Relaxed structures from a DFT study of an O vacancy holding one H in amorphous InGaZnO4 (cooled at 270 K/ps)

They can include metastable forms and reference structures, such as a clean host or a free molecule. Learned potentials proposed many of the starting structures, and made any amorphous part.

A periodic cell (24 Ga, 1 H, 24 In, 95 O and 24 Zn atoms, charge +1), relaxed in r2SCAN:
168
Lattice="12.8965 0 0 0 12.8965 0 0 0 12.8965" pbc="T T T"
O 0.641 0.484 0.004
O 0.588 4.625 0.111
In 6.235 8.226 0.111
In 8.642 0.355 0.159
In 12.893 2.509 0.171
O 6.142 2.406 0.406
Zn 5.469 4.393 0.448
Ga 3.09 7.359 0.513
In 0.502 8.898 0.471
In 3.425 11.038 0.507
O 6.805 5.878 0.715
O 10.523 9.5 0.796
Ga 0.205 11.849 0.807
Zn 8.64 9.924 0.894
O 5.165 10.086 0.934
O 9.916 6.053 1.097
In 11.881 5.377 1.208
O 8.917 1.995 1.421
O 4.664 7.532 1.35
Zn 3.349 1.898 1.484
O 1.687 10.981 1.536
O 4.32 12.881 1.543
O 11.574 3.335 1.628
In 2.105 4.7 1.643
O 4.063 3.992 1.672
O 1.752 6.821 1.729
O 7.361 8.788 1.746
In 6.291 11.689 1.695
O 8.5 11.732 1.701
O 1.474 2.599 1.793
In 7.046 2.359 2.244
O 11.916 11.679 2.153
O 12.8 9.019 2.53
Ga 10.267 2.542 2.551
Zn 6.562 5.935 2.593
Ga 11.09 9.945 2.603
Zn 4.785 9.005 2.709
Zn 10.024 6.84 2.948
O 6.812 0.465 3.027
O 11.89 6.064 3.236
Zn 0.571 7.283 3.236
Zn 1.433 10.195 3.257
O 10.571 0.913 3.432
O 9.914 8.699 3.429
O 6.659 3.932 3.463
Zn 7.913 8.466 3.526
O 3.529 2.02 3.58
O 8.212 6.44 3.565
O 5.361 11.144 3.603
O 4.998 6.009 3.702
O 3.122 9.32 3.653
In 8.76 12.453 3.737
O 2.121 4.526 3.807
In 4.738 0.268 3.851
In 1.325 2.331 3.903
In 4.45 3.986 3.866
Ga 11.904 12.523 3.939
O 0.812 0.183 3.979
O 9.703 3.5 4.05
O 10.613 11.142 4.126
O 6.017 8.592 4.427
O 8.018 10.534 4.422
O 12.374 3.008 4.768
Zn 11.652 4.835 4.764
In 8.194 4.801 4.882
O 1.323 7.646 5.022
Ga 6.291 10.376 4.997
O 0.712 10.537 5.064
Ga 5.527 6.946 5.174
O 5.562 1.737 5.278
O 8.583 0.901 5.402
In 10.464 1.898 5.44
Ga 2.947 8.773 5.365
In 9.681 9.842 5.54
Ga 1.55 12.272 5.487
O 3.39 12.682 5.462
In 2.203 5.589 5.615
O 11.695 0.194 5.84
O 11.365 8.52 5.766
O 3.816 7.216 5.885
Ga 0.206 8.91 5.891
Zn 3.718 2.001 5.953
O 3.834 4.125 6.002
O 10.16 5.491 5.971
O 6.827 6.035 6.047
O 1.661 2.116 6.083
Ga 7.142 1.741 6.207
O 0.237 5.073 6.428
Ga 0.106 3.167 6.626
O 7.883 3.476 6.645
O 8.883 8.123 6.567
O 6.12 11.083 6.633
Ga 10.466 7.175 6.691
O 2.97 10.01 6.73
Zn 4.248 11.514 6.852
O 9.441 11.191 7.112
O 11.133 2.911 7.156
O 1.324 12.255 7.316
Zn 6.714 4.839 7.633
O 0.846 8.57 7.587
In 11.258 12.067 7.563
Zn 7.625 11.79 7.705
O 6.819 0.881 7.796
In 9.695 4.337 7.828
O 2.488 5.688 7.76
Zn 4.073 7.009 7.837
Ga 7.646 7.462 7.764
O 5.84 7.91 7.833
Zn 1.984 1.11 7.947
Ga 3.711 4.11 7.945
O 3.859 2.151 7.982
Ga 1.473 10.435 7.984
In 0.553 6.405 8.326
O 11.383 7.058 8.277
O 0.612 2.613 8.436
O 8.296 5.796 8.352
O 5.105 5.159 8.548
O 12.444 10.629 8.459
O 4.266 12.403 8.616
Ga 5.271 1.063 8.748
O 10.748 0.451 9.156
O 7.725 8.63 9.274
In 11.965 8.821 9.341
H 1.903 0.372 9.583
O 3.836 7.731 9.621
Ga 5.758 8.523 9.631
O 2.34 10.357 9.607
O 7.954 11.883 9.615
In 11.803 2.17 9.699
O 10.217 3.553 9.65
O 3.083 4.026 9.807
Ga 1.319 3.687 9.868
O 0.244 5.108 9.953
Ga 3.904 11.227 9.97
Ga 9.271 0.06 10.205
O 0.652 7.745 10.212
O 5.385 10.215 10.284
O 5.498 1.626 10.479
Zn 2.356 8.619 10.523
In 4.45 5.934 10.618
Ga 8.697 8.603 10.763
O 10.489 9.163 10.759
O 0.781 2.39 11.027
Zn 4.102 2.936 11.017
Zn 6.919 11.17 11.075
O 8.509 1.552 11.156
O 5.929 7.404 11.153
In 1.997 0.63 11.343
Ga 9.646 3.072 11.337
Zn 6.862 2.819 11.441
O 5.413 4.305 11.437
Zn 0.775 6.144 11.565
O 3.571 12.063 11.607
O 11.186 2.262 11.803
O 9.014 7.093 11.754
O 9.882 12.199 11.801
O 8.367 4.106 12.023
O 2.834 6.141 12.046
O 7.764 9.638 12.017
Zn 10.902 10.643 12.004
O 3.375 1.823 12.393
O 12.786 10.601 12.351
Zn 5.115 0.758 12.464
O 2.482 8.956 12.581
O 6.685 12.461 12.591
Zn 10.547 7.756 12.711
Ga 8.456 5.724 12.83
O 12.371 7.149 12.848

A periodic cell (24 Ga, 1 H, 24 In, 95 O and 24 Zn atoms, charge +1), relaxed in HSE06:
168
Lattice="12.8965 0 0 0 12.8965 0 0 0 12.8965" pbc="T T T"
O 0.624 0.494 -0.001
O 0.584 4.614 0.137
In 6.227 8.244 0.109
In 8.628 0.352 0.163
In 12.886 2.51 0.171
O 6.149 2.425 0.408
In 0.48 8.899 0.442
Zn 5.455 4.395 0.45
Ga 3.069 7.351 0.501
In 3.441 11.055 0.52
O 6.813 5.847 0.719
O 10.51 9.505 0.803
Ga 0.223 11.862 0.828
Zn 8.62 9.925 0.918
O 5.173 10.107 0.963
O 9.922 6.049 1.083
In 11.87 5.358 1.206
O 4.651 7.547 1.308
O 8.909 1.979 1.423
O 4.331 0.005 1.548
Zn 3.341 1.9 1.491
O 11.553 3.322 1.611
O 1.721 11.04 1.551
O 4.039 3.988 1.672
In 2.085 4.678 1.674
O 1.769 6.78 1.73
O 7.377 8.724 1.733
In 6.271 11.732 1.708
O 8.469 11.735 1.712
O 1.462 2.588 1.819
In 7.05 2.367 2.239
O 11.941 11.668 2.176
Ga 10.262 2.525 2.549
O 12.818 9.015 2.498
Zn 6.593 5.929 2.595
Ga 11.102 9.942 2.602
Zn 4.785 8.98 2.702
Zn 10.034 6.83 2.95
O 6.818 0.49 3.03
O 11.898 6.048 3.221
Zn 0.58 7.276 3.216
Zn 1.449 10.182 3.236
O 10.566 0.898 3.43
O 9.929 8.694 3.422
O 6.644 3.921 3.458
Zn 7.925 8.459 3.525
O 3.539 2.033 3.608
O 8.233 6.422 3.574
O 5.38 11.183 3.621
O 5.003 6.017 3.677
O 3.134 9.311 3.655
In 8.755 12.447 3.741
O 2.127 4.526 3.825
In 4.755 0.289 3.88
In 1.329 2.317 3.924
In 4.438 4.011 3.853
O 0.803 0.185 4.018
O 9.673 3.466 4.044
Ga 11.9 12.516 3.957
O 10.609 11.134 4.121
O 6.023 8.594 4.418
O 8.03 10.528 4.429
O 12.376 3.002 4.758
Zn 11.682 4.843 4.784
In 8.188 4.78 4.875
O 1.327 7.638 5.011
Ga 6.3 10.376 4.991
O 0.727 10.518 5.05
Ga 5.527 6.944 5.154
O 5.575 1.719 5.301
O 8.585 0.888 5.402
In 10.458 1.889 5.426
Ga 2.945 8.768 5.364
In 9.691 9.842 5.541
Ga 1.571 12.237 5.486
O 3.394 12.681 5.462
In 2.203 5.585 5.625
O 11.661 0.181 5.85
O 11.367 8.52 5.764
Zn 3.728 2.027 5.949
O 3.827 7.22 5.882
Ga 0.209 8.9 5.881
O 3.84 4.139 6.002
O 10.167 5.491 5.969
O 6.811 6.002 6.004
O 1.658 2.146 6.095
Ga 7.154 1.73 6.218
O 0.243 5.069 6.426
Ga 0.09 3.167 6.623
O 7.887 3.472 6.644
O 8.896 8.128 6.581
O 6.124 11.063 6.632
Ga 10.47 7.17 6.687
O 2.967 10.017 6.712
Zn 4.257 11.516 6.857
O 11.116 2.918 7.116
O 9.449 11.175 7.113
O 1.33 12.245 7.31
Zn 6.71 4.874 7.616
O 0.861 8.571 7.567
In 11.246 12.061 7.571
Zn 7.627 11.774 7.715
O 6.82 0.879 7.805
In 9.679 4.315 7.806
O 2.481 5.697 7.752
Zn 4.094 7 7.833
Ga 7.681 7.487 7.803
Zn 1.973 1.113 7.927
Ga 3.707 4.112 7.946
O 5.872 7.888 7.856
O 3.863 2.152 7.975
Ga 1.474 10.428 7.976
O 8.31 5.8 8.329
In 0.561 6.423 8.332
O 11.404 7.081 8.263
O 0.577 2.602 8.44
O 12.435 10.613 8.433
O 5.097 5.156 8.553
O 4.274 12.403 8.626
Ga 5.269 1.067 8.747
O 10.757 0.435 9.172
O 7.732 8.642 9.301
In 11.954 8.828 9.336
H 1.902 0.36 9.604
O 10.214 3.523 9.615
O 3.847 7.732 9.615
Ga 5.757 8.529 9.638
O 2.344 10.348 9.593
O 7.965 11.885 9.625
In 11.8 2.151 9.714
O 3.062 4.008 9.785
Ga 1.302 3.679 9.855
O 0.258 5.119 9.943
Ga 3.893 11.231 9.975
Ga 9.273 0.062 10.22
O 0.638 7.762 10.198
O 5.376 10.22 10.283
O 5.499 1.645 10.473
Zn 2.354 8.612 10.516
In 4.453 5.95 10.617
Ga 8.706 8.623 10.786
O 10.492 9.182 10.752
O 0.777 2.393 11.029
Zn 4.093 2.944 11.008
Zn 6.914 11.175 11.077
O 8.514 1.553 11.161
O 5.92 7.418 11.162
Ga 9.642 3.075 11.307
In 1.991 0.635 11.355
Zn 6.859 2.842 11.438
O 5.385 4.322 11.439
Zn 0.77 6.14 11.563
O 3.541 12.048 11.614
O 11.189 2.294 11.789
O 9.013 7.106 11.762
O 9.878 12.212 11.82
O 8.375 4.125 11.982
O 2.821 6.174 12.003
O 7.758 9.647 12.03
Zn 10.897 10.649 12.015
O 3.372 1.82 12.386
O 12.78 10.619 12.381
Zn 5.123 0.787 12.464
O 2.453 8.953 12.597
O 6.68 12.472 12.599
Zn 10.54 7.747 12.743
Ga 8.451 5.726 12.818
O 12.372 7.142 12.852

A periodic cell (24 Ga, 24 In, 96 O and 24 Zn atoms), relaxed in r2SCAN:
168
Lattice="12.8965 0 0 0 12.8965 0 0 0 12.8965" pbc="T T T"
In 8.646 0.394 0.116
O 0.693 0.552 0.101
In 6.256 8.231 0.093
In 0.029 2.575 0.212
O 0.609 4.713 0.164
O 6.213 2.431 0.373
Zn 5.485 4.389 0.425
In 0.523 8.966 0.431
Ga 3.12 7.405 0.511
In 3.423 11.093 0.46
O 6.86 5.838 0.705
O 10.502 9.541 0.784
Ga 0.205 11.898 0.81
Zn 8.624 9.968 0.87
O 5.155 10.115 0.882
O 9.928 6.087 1.097
In 11.897 5.436 1.226
O 4.702 7.54 1.346
O 8.928 2.01 1.399
Zn 3.341 1.915 1.452
O 1.682 10.969 1.493
O 4.321 12.89 1.512
O 11.557 3.394 1.607
O 4.103 3.997 1.672
In 2.155 4.748 1.658
O 1.8 6.868 1.739
O 7.344 8.84 1.738
In 6.28 11.717 1.663
O 8.489 11.774 1.674
O 1.497 2.662 1.802
O 11.91 11.693 2.144
In 7.068 2.381 2.235
Ga 10.275 2.566 2.525
O 12.79 9.034 2.49
Zn 6.584 5.895 2.585
Ga 11.087 9.962 2.586
Zn 4.813 9.043 2.674
O 6.797 0.488 3.01
Zn 10.025 6.849 2.964
O 11.894 6.107 3.248
Zn 0.581 7.315 3.208
Zn 1.445 10.177 3.214
O 10.572 0.93 3.4
O 9.908 8.716 3.415
O 3.521 2.016 3.537
O 6.689 3.927 3.484
Zn 7.909 8.476 3.506
O 8.213 6.452 3.572
O 3.143 9.327 3.615
O 5.363 11.156 3.571
O 5.035 5.979 3.714
In 8.755 12.462 3.717
In 4.739 0.292 3.832
O 2.161 4.542 3.806
O 0.815 0.19 3.936
In 1.34 2.348 3.905
In 4.479 3.947 3.901
Ga 11.901 12.537 3.924
O 9.692 3.514 4.016
O 10.601 11.155 4.107
O 6.025 8.599 4.415
O 8.012 10.546 4.408
O 12.4 3.047 4.723
Zn 11.685 4.871 4.779
In 8.232 4.819 4.912
O 1.344 7.658 4.983
Ga 6.281 10.388 4.974
O 0.71 10.519 5
Ga 5.554 6.948 5.166
O 5.52 1.788 5.267
Ga 2.965 8.774 5.326
O 8.558 0.924 5.359
In 10.454 1.917 5.394
Ga 1.569 12.25 5.413
O 3.4 12.697 5.425
In 9.681 9.841 5.521
In 2.222 5.607 5.602
O 11.371 8.514 5.74
O 11.676 0.206 5.805
O 3.836 7.22 5.858
Ga 0.213 8.907 5.863
Zn 3.666 1.96 6.029
O 3.819 4.113 6.004
O 10.168 5.499 5.974
O 1.621 2.091 6.098
O 6.862 6.073 6.08
Ga 7.12 1.764 6.176
O 0.24 5.134 6.387
Ga 0.1 3.223 6.621
O 7.886 3.472 6.639
O 8.894 8.128 6.574
O 6.092 11.105 6.604
Ga 10.475 7.18 6.688
O 2.988 10.009 6.683
Zn 4.222 11.538 6.843
O 11.129 2.953 7.037
O 9.42 11.206 7.072
O 1.321 12.187 7.21
O 0.899 8.538 7.536
In 11.251 12.074 7.532
Zn 6.752 4.801 7.642
O 2.503 5.709 7.743
Ga 7.645 7.42 7.737
Zn 7.61 11.807 7.657
O 6.789 0.883 7.752
Zn 4.089 7.012 7.814
O 5.847 7.923 7.816
In 9.796 4.314 7.905
Ga 1.46 10.429 7.935
Zn 1.705 1.063 8.003
O 3.86 2.19 8.018
Ga 3.718 4.122 7.95
In 0.578 6.463 8.304
O 11.388 7.073 8.276
O 12.405 10.551 8.308
O 0.612 2.832 8.43
O 8.345 5.757 8.359
O 5.133 5.174 8.519
O 4.208 12.45 8.605
Ga 5.256 1.091 8.734
O 10.661 0.437 9.084
O 7.725 8.594 9.261
In 11.94 8.839 9.346
O 2.343 10.341 9.538
O 0.833 0.392 9.641
O 10.498 3.423 9.629
O 3.842 7.731 9.603
Ga 5.756 8.526 9.614
O 7.882 11.892 9.574
In 12.087 1.814 9.847
O 3.106 4.114 9.822
Ga 1.311 3.813 9.876
Ga 3.876 11.234 9.928
O 0.293 5.267 9.983
Ga 9.217 0.056 10.143
O 0.641 7.855 10.244
O 5.359 10.223 10.258
O 5.538 1.663 10.457
Zn 2.378 8.642 10.502
In 4.444 5.932 10.602
Ga 8.69 8.609 10.751
O 10.469 9.193 10.753
Zn 4.11 2.956 10.983
O 8.538 1.575 11.106
O 5.924 7.41 11.142
Zn 6.892 11.177 11.057
O 0.935 2.604 11.171
In 1.937 0.669 11.334
Ga 9.795 3.015 11.259
Zn 6.935 2.874 11.404
O 5.454 4.317 11.414
O 3.481 12.088 11.534
Zn 0.799 6.225 11.602
O 9.806 12.174 11.745
O 9.011 7.118 11.766
O 11.248 2.094 11.858
O 8.517 4.107 11.924
O 7.746 9.648 11.996
Zn 10.896 10.679 11.99
O 2.86 6.177 12.058
O 12.772 10.67 12.338
Zn 5.157 0.817 12.422
O 3.426 1.812 12.362
O 2.509 8.989 12.559
O 6.682 12.483 12.558
Zn 10.54 7.791 12.728
Ga 8.506 5.693 12.8
O 12.375 7.216 12.861

A periodic cell (24 Ga, 1 H, 24 In, 95 O and 24 Zn atoms, net moment 1 μB), relaxed in r2SCAN:
168
Lattice="12.8965 0 0 0 12.8965 0 0 0 12.8965" pbc="T T T"
Zn 10.426 7.7 0.026
In 8.773 0.456 0.066
O 0.579 4.655 0.121
O 12.252 7.08 0.075
In 6.262 8.195 0.11
In 12.892 2.585 0.219
In 0.42 8.857 0.154
O 6.214 2.416 0.375
Zn 5.489 4.37 0.403
In 3.45 11.022 0.53
Ga 3.098 7.434 0.606
O 6.824 5.823 0.712
O 10.513 9.533 0.738
Zn 8.628 9.983 0.847
Ga 0.239 11.861 0.849
O 5.25 10.121 0.889
O 9.87 5.978 1.152
In 11.888 5.379 1.303
O 8.939 2.009 1.447
O 4.697 7.584 1.406
O 4.422 0.018 1.489
Zn 3.46 1.923 1.464
In 2.18 4.728 1.575
O 1.784 11.285 1.645
In 6.341 11.763 1.62
O 8.563 11.799 1.615
O 1.551 2.583 1.693
O 4.122 3.978 1.667
O 7.481 8.714 1.673
O 11.671 3.351 1.772
O 1.783 6.806 1.785
O 11.876 11.711 2.126
In 7.064 2.356 2.24
O 12.86 9.102 2.364
Ga 11.131 9.947 2.548
Ga 10.283 2.556 2.57
Zn 6.583 5.886 2.598
Zn 4.772 9.095 2.712
O 6.841 0.456 3.029
Zn 10.015 6.805 3.012
Zn 0.549 7.408 3.191
O 11.888 6.11 3.296
Zn 1.395 10.334 3.294
O 10.579 0.913 3.439
O 9.962 8.698 3.393
O 3.548 1.986 3.521
O 6.696 3.915 3.481
Zn 7.926 8.466 3.485
O 5.378 11.124 3.525
O 8.198 6.445 3.613
O 3.082 9.37 3.635
O 2.15 4.482 3.74
O 5.007 5.952 3.711
In 8.789 12.446 3.693
In 4.749 0.245 3.826
In 1.328 2.354 3.78
O 0.808 0.156 3.886
In 4.484 3.924 3.885
Ga 11.913 12.503 3.934
O 9.725 3.529 4.059
O 10.613 11.137 4.11
O 6.024 8.581 4.379
O 8.025 10.514 4.357
O 12.422 2.976 4.717
Zn 11.63 4.806 4.782
In 8.204 4.811 4.948
Ga 6.295 10.365 4.933
O 1.278 7.643 5.035
Ga 5.507 6.954 5.148
O 0.672 10.481 5.141
O 5.572 1.756 5.236
Ga 2.864 8.799 5.333
O 8.585 0.887 5.373
In 10.459 1.881 5.427
O 3.429 12.675 5.449
In 2.229 5.594 5.513
In 9.684 9.809 5.498
Ga 1.519 12.737 5.574
O 11.768 0.193 5.831
O 3.793 7.247 5.831
O 11.325 8.481 5.835
O 1.652 1.83 5.915
Zn 3.733 1.95 5.966
O 3.745 4.042 5.988
O 10.128 5.489 6.005
Ga 0.168 8.899 5.981
O 6.783 6.059 6.087
Ga 7.15 1.745 6.174
O 0.24 5.022 6.295
Ga 0.099 3.082 6.582
O 8.817 8.13 6.578
O 6.079 11.056 6.564
O 7.849 3.465 6.652
Ga 10.381 7.166 6.751
O 2.93 9.942 6.791
Zn 4.201 11.476 6.827
O 11.134 2.96 7.032
O 9.408 11.187 7.044
O 1.405 12.355 7.376
In 11.225 12.058 7.53
Zn 7.585 11.743 7.619
Zn 6.667 4.795 7.663
O 2.468 5.692 7.666
Ga 7.565 7.408 7.74
O 0.776 8.383 7.706
O 6.851 0.852 7.754
Zn 4.005 7.01 7.813
In 9.759 4.318 7.92
O 5.764 7.9 7.859
Ga 1.482 10.533 7.94
O 3.914 2.137 7.977
Ga 3.584 4.092 7.971
Zn 2.052 1.178 8.101
In 0.451 6.237 8.074
O 0.96 2.813 8.215
O 8.259 5.757 8.34
O 11.33 6.984 8.322
O 12.468 10.565 8.29
O 5.025 5.119 8.539
O 4.349 12.351 8.602
Ga 5.314 1.034 8.727
O 10.588 0.413 9.079
O 7.671 8.541 9.291
In 12.061 8.759 9.336
H 2.213 0.502 9.645
O 3.747 7.695 9.63
O 2.308 10.409 9.59
O 7.788 11.808 9.559
O 10.498 3.71 9.68
Ga 5.721 8.476 9.66
Ga 1.082 3.671 9.838
O 2.938 4.02 9.835
O 0.371 5.327 9.932
Ga 9.057 0.061 10.032
Ga 3.89 11.241 9.978
O 5.307 10.151 10.341
O 5.528 1.638 10.448
Zn 2.365 8.676 10.522
In 4.344 5.902 10.626
O 10.466 9.237 10.599
Ga 8.73 8.579 10.725
In 11.89 0.717 10.793
O 0.549 8.127 10.814
Zn 4.1 2.941 10.899
O 8.52 1.587 11.014
O 0.679 2.375 11.052
Zn 6.844 11.119 11.092
Ga 9.781 3.068 11.154
O 5.841 7.366 11.181
In 2.067 0.699 11.408
Zn 6.916 2.872 11.395
O 5.409 4.3 11.394
Zn 0.778 6.185 11.624
O 3.578 12.071 11.624
O 10.021 12.311 11.622
O 8.993 7.105 11.8
Zn 10.872 10.608 11.927
O 8.464 4.059 11.951
O 7.789 9.636 11.971
O 11.009 2.094 12.142
O 2.836 6.172 12.162
O 12.765 10.707 12.343
Zn 5.192 0.795 12.415
O 3.452 1.875 12.382
O 6.789 12.514 12.519
O 2.528 9.051 12.696
O 0.454 0.486 12.766
Ga 8.469 5.649 12.802

A periodic cell (24 Ga, 1 H, 24 In, 95 O and 24 Zn atoms, net moment 1 μB), relaxed in HSE06:
168
Lattice="12.8965 0 0 0 12.8965 0 0 0 12.8965" pbc="T T T"
Zn 10.443 7.701 0.02
In 8.741 0.429 0.076
O 0.58 4.651 0.146
O 12.27 7.079 0.07
In 6.254 8.21 0.11
In 0.418 8.862 0.133
In 0.001 2.587 0.221
O 6.221 2.438 0.386
Zn 5.486 4.383 0.408
In 3.45 11.016 0.54
Ga 3.083 7.429 0.577
O 6.839 5.815 0.708
O 10.507 9.537 0.736
Zn 8.62 9.972 0.864
O 5.242 10.131 0.929
Ga 0.254 11.865 0.869
O 9.882 5.989 1.133
In 11.877 5.37 1.288
O 8.943 1.981 1.437
O 4.685 7.587 1.363
O 4.427 0.033 1.499
Zn 3.454 1.931 1.475
In 2.163 4.722 1.604
In 6.319 11.78 1.643
O 8.53 11.787 1.631
O 1.541 2.592 1.718
O 11.645 3.345 1.743
O 4.1 3.993 1.659
O 7.479 8.681 1.667
O 1.799 11.29 1.657
O 1.802 6.785 1.776
In 7.085 2.363 2.236
O 11.91 11.694 2.161
O 12.864 9.082 2.337
Ga 11.146 9.939 2.544
Ga 10.283 2.534 2.562
Zn 6.608 5.894 2.594
Zn 4.764 9.056 2.713
O 6.857 0.479 3.024
Zn 10.026 6.806 3.005
Zn 0.557 7.392 3.171
O 11.89 6.088 3.276
Zn 1.396 10.308 3.29
O 10.578 0.898 3.437
O 9.969 8.7 3.38
O 3.571 2.011 3.536
O 6.684 3.914 3.462
Zn 7.932 8.463 3.482
O 8.218 6.435 3.613
O 3.091 9.358 3.643
O 5.392 11.171 3.557
O 5.008 5.972 3.681
In 8.79 12.432 3.699
In 4.778 0.279 3.846
In 1.332 2.377 3.791
O 2.15 4.489 3.757
O 0.806 0.165 3.928
In 4.478 3.961 3.863
O 9.693 3.494 4.045
Ga 11.914 12.496 3.961
O 10.611 11.129 4.113
O 6.025 8.587 4.37
O 8.034 10.506 4.372
O 12.42 2.974 4.714
Zn 11.636 4.806 4.791
In 8.194 4.8 4.933
Ga 6.301 10.365 4.934
O 1.284 7.593 5.024
Ga 5.494 6.958 5.131
O 0.685 10.371 5.14
O 5.603 1.751 5.247
Ga 2.831 8.806 5.337
O 8.593 0.869 5.377
In 10.452 1.871 5.413
In 2.229 5.593 5.529
In 9.697 9.799 5.497
O 3.459 12.712 5.466
Ga 1.573 12.83 5.587
O 11.735 0.186 5.841
O 3.794 7.264 5.835
O 11.304 8.441 5.828
O 1.669 1.883 5.905
Zn 3.771 1.993 5.964
O 3.774 4.07 5.982
O 10.116 5.476 5.996
O 6.757 6.023 6.034
Ga 0.151 8.825 5.983
Ga 7.17 1.735 6.188
O 0.24 5.006 6.309
Ga 0.08 3.078 6.588
O 8.81 8.132 6.582
O 6.085 11.03 6.574
O 7.861 3.464 6.651
Ga 10.357 7.144 6.76
O 2.92 9.956 6.788
Zn 4.215 11.482 6.835
O 11.113 2.958 7.003
O 9.421 11.158 7.049
O 1.406 12.391 7.362
In 11.216 12.044 7.53
Zn 6.655 4.842 7.636
Zn 7.592 11.72 7.635
O 2.46 5.679 7.663
O 0.758 8.316 7.698
O 6.85 0.851 7.763
Zn 4.008 7.011 7.809
Ga 7.586 7.447 7.78
In 9.711 4.285 7.883
O 5.784 7.887 7.877
Ga 1.481 10.574 7.903
O 3.921 2.149 7.975
Ga 3.593 4.105 7.974
Zn 2.07 1.192 8.139
In 0.432 6.211 8.079
O 0.91 2.774 8.23
O 12.479 10.54 8.234
O 8.262 5.777 8.305
O 11.319 6.987 8.322
O 5.022 5.13 8.551
O 4.343 12.366 8.616
Ga 5.317 1.042 8.734
O 10.596 0.376 9.092
O 7.672 8.568 9.315
In 12.061 8.753 9.311
O 10.426 3.692 9.638
O 3.756 7.702 9.622
O 2.3 10.415 9.556
O 7.801 11.817 9.573
H 2.213 0.476 9.683
Ga 5.712 8.49 9.665
Ga 1.088 3.656 9.833
O 2.933 3.999 9.817
O 0.367 5.305 9.928
Ga 3.868 11.25 9.981
Ga 9.071 0.057 10.06
O 5.294 10.167 10.331
O 5.532 1.656 10.448
Zn 2.344 8.677 10.479
In 4.355 5.922 10.622
O 10.476 9.258 10.578
Ga 8.742 8.601 10.737
In 11.912 0.738 10.772
O 0.533 8.139 10.796
Zn 4.097 2.951 10.91
O 8.523 1.579 11.037
O 0.714 2.379 11.073
Ga 9.773 3.063 11.142
Zn 6.84 11.119 11.091
O 5.833 7.39 11.187
In 2.064 0.695 11.441
Zn 6.916 2.889 11.402
O 5.39 4.32 11.4
Zn 0.775 6.18 11.615
O 3.536 12.045 11.636
O 10.005 12.314 11.652
O 9.009 7.116 11.788
O 8.474 4.071 11.94
Zn 10.881 10.617 11.924
O 7.786 9.641 11.98
O 11.046 2.126 12.093
O 2.823 6.203 12.109
Zn 5.202 0.82 12.438
O 3.458 1.867 12.387
O 12.765 10.716 12.369
O 6.773 12.509 12.537
O 2.51 9.054 12.703
O 0.474 0.499 12.806
Ga 8.475 5.662 12.787
